Relaxed structures from a DFT study of atomic F adsorbed on bare Ni(100)

They can include metastable forms and reference structures, such as a clean host or a free molecule. Learned potentials proposed many of the starting structures, and made any amorphous part.

A slab (FNi64, net moment 48.8 μB), relaxed in r2SCAN+rVV10 with the first 32 atoms held:
65
Lattice="9.8011 0 0 0 9.8011 0 0 0 22" pbc="T T F"
Ni 1.225 1.225 5
Ni 3.675 1.225 5
Ni 6.126 1.225 5
Ni 8.576 1.225 5
Ni 1.225 3.675 5
Ni 3.675 3.675 5
Ni 6.126 3.675 5
Ni 8.576 3.675 5
Ni 1.225 6.126 5
Ni 3.675 6.126 5
Ni 6.126 6.126 5
Ni 8.576 6.126 5
Ni 1.225 8.576 5
Ni 3.675 8.576 5
Ni 6.126 8.576 5
Ni 8.576 8.576 5
Ni 0 0 6.733
Ni 2.45 0 6.733
Ni 4.901 0 6.733
Ni 7.351 0 6.733
Ni 0 2.45 6.733
Ni 2.45 2.45 6.733
Ni 4.901 2.45 6.733
Ni 7.351 2.45 6.733
Ni 0 4.901 6.733
Ni 2.45 4.901 6.733
Ni 4.901 4.901 6.733
Ni 7.351 4.901 6.733
Ni 0 7.351 6.733
Ni 2.45 7.351 6.733
Ni 4.901 7.351 6.733
Ni 7.351 7.351 6.733
Ni 1.219 1.226 8.478
Ni 3.675 1.227 8.49
Ni 6.131 1.226 8.476
Ni 8.576 1.224 8.494
Ni 1.238 3.68 8.505
Ni 3.675 3.685 8.535
Ni 6.113 3.68 8.504
Ni 8.576 3.674 8.494
Ni 1.238 6.122 8.505
Ni 3.675 6.116 8.536
Ni 6.113 6.122 8.504
Ni 8.576 6.127 8.494
Ni 1.219 8.575 8.478
Ni 3.675 8.573 8.49
Ni 6.132 8.575 8.476
Ni 8.576 8.577 8.495
Ni 0.006 0 10.161
Ni 2.448 0.001 10.159
Ni 4.903 0.001 10.159
Ni 7.345 0 10.161
Ni 2.436 2.41 10.154
Ni 4.915 2.41 10.154
Ni 0 2.451 10.158
Ni 7.35 2.451 10.158
Ni 7.366 4.901 10.163
Ni 9.786 4.901 10.164
Ni 0.001 7.351 10.159
Ni 2.436 7.393 10.156
Ni 4.916 7.393 10.155
Ni 7.35 7.351 10.158
Ni 2.384 4.9 10.29
Ni 4.968 4.901 10.289
F 3.677 4.916 11.705

A slab (FNi64, net moment 41.3 μB), relaxed in rev-vdW-DF2 with the first 32 atoms held:
65
Lattice="9.8913 0 0 0 9.8913 0 0 0 22.2024" pbc="T T F"
Ni 1.236 1.236 5.046
Ni 3.709 1.236 5.046
Ni 6.182 1.236 5.046
Ni 8.655 1.236 5.046
Ni 1.236 3.709 5.046
Ni 3.709 3.709 5.046
Ni 6.182 3.709 5.046
Ni 8.655 3.709 5.046
Ni 1.236 6.182 5.046
Ni 3.709 6.182 5.046
Ni 6.182 6.182 5.046
Ni 8.655 6.182 5.046
Ni 1.236 8.655 5.046
Ni 3.709 8.655 5.046
Ni 6.182 8.655 5.046
Ni 8.655 8.655 5.046
Ni 0 0 6.795
Ni 2.473 0 6.795
Ni 4.946 0 6.795
Ni 7.419 0 6.795
Ni 0 2.473 6.795
Ni 2.473 2.473 6.795
Ni 4.946 2.473 6.795
Ni 7.419 2.473 6.795
Ni 0 4.946 6.795
Ni 2.473 4.946 6.795
Ni 4.946 4.946 6.795
Ni 7.419 4.946 6.795
Ni 0 7.419 6.795
Ni 2.473 7.419 6.795
Ni 4.946 7.419 6.795
Ni 7.419 7.419 6.795
Ni 3.709 8.655 8.545
Ni 1.248 1.225 8.581
Ni 3.709 1.234 8.564
Ni 6.17 1.225 8.581
Ni 8.655 1.241 8.56
Ni 1.232 3.709 8.56
Ni 3.709 3.709 8.552
Ni 6.187 3.709 8.56
Ni 8.655 3.709 8.565
Ni 1.248 6.194 8.58
Ni 3.709 6.185 8.564
Ni 6.171 6.194 8.581
Ni 8.655 6.178 8.56
Ni 1.239 8.655 8.564
Ni 6.179 8.655 8.564
Ni 8.655 8.655 8.552
Ni 2.443 0.029 10.294
Ni 4.976 0.03 10.295
Ni 0.001 2.472 10.259
Ni 2.476 2.49 10.253
Ni 4.942 2.49 10.253
Ni 7.418 2.473 10.259
Ni 0.001 4.946 10.259
Ni 2.476 4.929 10.253
Ni 4.942 4.929 10.253
Ni 7.418 4.946 10.259
Ni 2.443 7.389 10.292
Ni 4.975 7.389 10.293
Ni 7.435 7.422 10.253
Ni 9.875 7.422 10.253
Ni 7.435 9.888 10.253
Ni 9.875 9.888 10.253
F 3.715 8.667 11.542

A slab (FNi64, net moment 41.1 μB), relaxed in vdW-DF2 with the first 32 atoms held:
65
Lattice="10.2343 0 0 0 10.2343 0 0 0 22.9724" pbc="T T F"
Ni 1.279 1.279 5.221
Ni 3.837 1.279 5.221
Ni 6.397 1.279 5.221
Ni 8.955 1.279 5.221
Ni 1.279 3.837 5.221
Ni 3.837 3.837 5.221
Ni 6.397 3.837 5.221
Ni 8.955 3.837 5.221
Ni 1.279 6.397 5.221
Ni 3.837 6.397 5.221
Ni 6.397 6.397 5.221
Ni 8.955 6.397 5.221
Ni 1.279 8.955 5.221
Ni 3.837 8.955 5.221
Ni 6.397 8.955 5.221
Ni 8.955 8.955 5.221
Ni 0 0 7.031
Ni 2.558 0 7.031
Ni 5.118 0 7.031
Ni 7.676 0 7.031
Ni 0 2.558 7.031
Ni 2.558 2.558 7.031
Ni 5.118 2.558 7.031
Ni 7.676 2.558 7.031
Ni 0 5.118 7.031
Ni 2.558 5.118 7.031
Ni 5.118 5.118 7.031
Ni 7.676 5.118 7.031
Ni 0 7.676 7.031
Ni 2.558 7.676 7.031
Ni 5.118 7.676 7.031
Ni 7.676 7.676 7.031
Ni 3.838 3.835 8.848
Ni 3.838 6.399 8.848
Ni 1.295 1.267 8.877
Ni 3.838 1.266 8.889
Ni 6.381 1.267 8.877
Ni 8.955 1.283 8.853
Ni 1.273 3.836 8.852
Ni 6.403 3.836 8.852
Ni 8.955 3.839 8.862
Ni 1.273 6.399 8.852
Ni 6.403 6.399 8.852
Ni 8.955 6.395 8.862
Ni 1.295 8.967 8.877
Ni 3.838 8.968 8.889
Ni 6.381 8.967 8.877
Ni 8.955 8.952 8.853
Ni 7.699 0 10.604
Ni 10.211 0 10.604
Ni 2.545 2.601 10.593
Ni 5.131 2.601 10.593
Ni 7.679 2.555 10.603
Ni 10.231 2.555 10.603
Ni 0.003 5.117 10.608
Ni 2.562 5.117 10.596
Ni 5.114 5.117 10.596
Ni 7.673 5.117 10.608
Ni 2.545 7.634 10.593
Ni 5.131 7.634 10.593
Ni 7.679 7.679 10.604
Ni 10.231 7.679 10.604
Ni 2.465 0 10.744
Ni 5.211 -0.001 10.744
F 3.838 0 12.162

A slab (FNi64, net moment 43.7 μB), relaxed in RPBE with the first 32 atoms held:
65
Lattice="10.0491 0 0 0 10.0491 0 0 0 22.5566" pbc="T T F"
Ni 1.256 1.256 5.127
Ni 3.768 1.256 5.127
Ni 6.281 1.256 5.127
Ni 8.793 1.256 5.127
Ni 1.256 3.768 5.127
Ni 3.768 3.768 5.127
Ni 6.281 3.768 5.127
Ni 8.793 3.768 5.127
Ni 1.256 6.281 5.127
Ni 3.768 6.281 5.127
Ni 6.281 6.281 5.127
Ni 8.793 6.281 5.127
Ni 1.256 8.793 5.127
Ni 3.768 8.793 5.127
Ni 6.281 8.793 5.127
Ni 8.793 8.793 5.127
Ni 0 0 6.903
Ni 2.512 0 6.903
Ni 5.025 0 6.903
Ni 7.537 0 6.903
Ni 0 2.512 6.903
Ni 2.512 2.512 6.903
Ni 5.025 2.512 6.903
Ni 7.537 2.512 6.903
Ni 0 5.025 6.903
Ni 2.512 5.025 6.903
Ni 5.025 5.025 6.903
Ni 7.537 5.025 6.903
Ni 0 7.537 6.903
Ni 2.512 7.537 6.903
Ni 5.025 7.537 6.903
Ni 7.537 7.537 6.903
Ni 1.27 1.242 8.722
Ni 6.267 1.242 8.722
Ni 3.768 1.252 8.703
Ni 8.793 1.261 8.698
Ni 1.251 3.768 8.697
Ni 3.768 3.768 8.689
Ni 6.286 3.768 8.697
Ni 8.793 3.768 8.702
Ni 1.27 6.295 8.721
Ni 3.768 6.284 8.702
Ni 6.267 6.295 8.721
Ni 8.793 6.276 8.698
Ni 1.26 8.793 8.703
Ni 3.768 8.793 8.684
Ni 6.277 8.793 8.703
Ni 8.793 8.793 8.69
Ni 0 2.512 10.415
Ni 2.515 2.53 10.409
Ni 5.022 2.53 10.409
Ni 7.537 2.513 10.415
Ni 0 5.024 10.415
Ni 2.515 5.007 10.409
Ni 5.021 5.008 10.409
Ni 7.537 5.025 10.415
Ni 7.554 7.54 10.409
Ni 10.032 7.54 10.409
Ni 7.554 10.046 10.409
Ni 10.032 10.046 10.409
Ni 2.483 0.028 10.454
Ni 5.054 0.029 10.455
Ni 2.484 7.508 10.452
Ni 5.053 7.508 10.453
F 3.775 8.808 11.764
